Relaxed surfaces of PbTe3CaMg (P3m1)

Miller indices refer to the conventional cell with roughly a = 4.4 Å, c = 10.9 Å. A slab's termination, or an adsorbate's site, needn't be the most stable one. Unless it was free, the lattice is the bulk crystal's, which may come from another functional.

A (01-12) slab (5 Ca, 5 Mg, 5 Pb and 15 Te atoms), relaxed in r2SCAN+rVV10 with the first 6 atoms held:
30
Lattice="4.4155 0 0 0 13.3414 0 0 0 27.7961" pbc="T T F"
Te 0 4.536 13.831
Ca 2.208 6.791 13.809
Te 0 9.061 13.777
Pb 2.208 2.193 13.914
Mg 2.208 11.123 13.889
Te 0 13.16 14.02
Te 0 0.152 7.46
Te 0 4.711 7.477
Ca 2.208 2.42 7.622
Te 0 8.709 7.672
Pb 2.208 11.093 7.691
Mg 2.208 6.707 7.903
Pb 0 0.021 10.624
Mg 0 8.899 10.594
Te 2.208 2.328 10.694
Ca 0 4.583 10.666
Te 2.208 6.845 10.738
Te 2.208 10.937 10.76
Te 2.208 11.204 16.881
Te 2.208 1.961 17.046
Ca 0 8.955 17.032
Te 2.208 6.688 17.051
Mg 0 13.237 17.069
Pb 0 4.291 17.16
Mg 2.208 2.154 19.873
Ca 2.208 11.199 19.972
Te 0 0.091 20.062
Pb 2.208 6.63 20.107
Te 0 8.959 20.216
Te 0 4.106 20.307

A (11-20) slab (5 Ca, 5 Mg, 5 Pb and 15 Te atoms), relaxed in r2SCAN+rVV10:
30
Lattice="7.6478 0 0 0 10.9318 0 0 0 23.8509" pbc="T T F"
Te 6.517 2.018 7.365
Te 0.891 8.739 7.379
Pb 4.151 0.177 7.489
Te 3.917 5.758 7.514
Ca 1.364 4.003 7.6
Mg 6.264 7.273 8.077
Te 2.578 1.903 9.476
Mg 2.395 7.387 9.47
Pb 0.003 10.818 9.476
Ca 5.144 3.773 9.651
Te 4.876 9.111 9.738
Te 0.055 5.561 9.849
Pb 3.828 0.14 11.925
Te 6.387 1.936 11.925
Ca 1.408 3.678 11.925
Te 3.895 5.723 11.925
Mg 6.397 7.289 11.925
Te 1.191 8.876 11.925
Te 0.055 5.561 14.002
Te 4.876 9.111 14.113
Ca 5.144 3.773 14.2
Te 2.578 1.903 14.375
Mg 2.395 7.387 14.381
Pb 0.003 10.818 14.375
Mg 6.264 7.273 15.774
Ca 1.364 4.003 16.251
Te 3.917 5.758 16.337
Pb 4.151 0.177 16.362
Te 6.517 2.018 16.486
Te 0.891 8.739 16.472

A (01-13) slab (10 Ca, 10 Mg, 10 Pb and 30 Te atoms), relaxed in r2SCAN+rVV10 with the first 24 atoms held:
60
Lattice="8.8309 0 0 -2.2077 15.8463 0 0 0 28.2099" pbc="T T F"
Ca 0 10.024 11.773
Ca 4.415 10.024 11.773
Te 2.208 7.818 12.24
Te 6.623 7.818 12.24
Pb 0 5.537 12.786
Pb 4.415 5.537 12.786
Te 2.208 3.231 13.358
Te 6.623 3.231 13.358
Mg 0 1.208 13.634
Mg 4.415 1.208 13.634
Te 0 15.011 13.931
Te 4.415 15.011 13.931
Ca 2.208 12.792 14.411
Ca 6.623 12.792 14.411
Te 0 10.586 14.878
Te 4.415 10.586 14.878
Pb 2.208 8.306 15.424
Pb 6.623 8.306 15.424
Te 0 5.999 15.996
Te 4.415 5.999 15.996
Mg 2.208 3.976 16.272
Mg 6.623 3.976 16.272
Te 0 1.933 16.569
Te 4.415 1.933 16.569
Pb 6.623 15.501 7.703
Te -0.051 13.502 8.125
Te 4.467 13.496 8.126
Te 0.015 9.526 8.624
Te 4.403 9.506 8.628
Mg 2.217 11.473 8.685
Mg 6.625 11.654 8.68
Ca 2.192 7.301 9.222
Ca 6.642 7.325 9.219
Te -0.006 5.072 9.569
Te 4.423 5.08 9.572
Pb 2.265 2.845 10.277
Pb 6.568 2.841 10.278
Te 0.001 0.474 10.664
Te 4.414 0.531 10.761
Mg 0.041 14.328 10.921
Mg 4.374 14.329 10.921
Te 6.623 12.231 11.444
Te 2.208 12.252 11.395
Ca -0.031 15.547 17.144
Ca 4.446 15.545 17.141
Te 6.624 13.299 17.542
Te 2.207 13.355 17.58
Pb -0.082 11.008 17.936
Pb 4.495 11.008 17.936
Te 2.209 8.709 18.633
Te 6.622 8.716 18.62
Mg 0.043 6.684 18.709
Mg 4.371 6.685 18.708
Te 2.201 4.741 19.255
Te 6.629 4.789 19.254
Ca 4.427 2.539 19.609
Ca -0.013 2.569 19.593
Te 6.634 0.44 20.213
Te 2.202 0.453 20.212
Pb 2.201 14.384 20.506

A (01-11) slab (8 Ca, 8 Mg, 8 Pb and 24 Te atoms), relaxed in r2SCAN+rVV10 with the first 18 atoms held:
48
Lattice="8.8309 0 0 -2.2077 11.5813 0 0 0 29.4578" pbc="T T F"
Ca 2.208 5.719 12.262
Ca 6.623 5.719 12.262
Te 0 7.913 12.845
Te 4.415 7.913 12.845
Mg 2.208 9.868 13.511
Mg 6.623 9.868 13.511
Te 2.208 0.212 14.188
Te 6.623 0.212 14.188
Pb 0 2.526 14.729
Pb 4.415 2.526 14.729
Te 2.208 4.805 15.282
Te 6.623 4.805 15.282
Ca 0 6.981 15.871
Ca 4.415 6.981 15.871
Te 2.208 9.175 16.454
Te 6.623 9.175 16.454
Mg 0 11.13 17.121
Mg 4.415 11.13 17.121
Pb 0.005 0.427 7.561
Te 2.209 2.378 7.966
Te 6.616 2.362 7.961
Ca 4.428 4.503 8.731
Ca -0.013 4.445 8.757
Te 2.211 6.716 9.181
Te 6.617 6.735 9.203
Mg 0.057 8.515 10.089
Mg 4.359 8.513 10.083
Te 6.625 10.535 10.3
Te 2.209 10.505 10.554
Pb 2.268 1.295 10.927
Pb 6.563 1.292 10.93
Te 4.415 3.538 11.641
Te 0.001 3.529 11.691
Te 0 1.547 17.722
Te 4.418 1.515 17.676
Pb 2.158 3.799 18.488
Pb 6.678 3.808 18.481
Te 0.009 6.117 19.005
Te 4.408 6.096 19.147
Ca 2.161 8.337 19.41
Ca 6.668 8.302 19.404
Te -0.024 10.438 20.088
Te 4.435 10.393 20.068
Mg -0.022 0.773 20.401
Mg 4.429 0.853 20.434
Te 6.544 2.546 21.401
Te 2.309 2.556 21.401
Pb 4.424 4.595 21.887
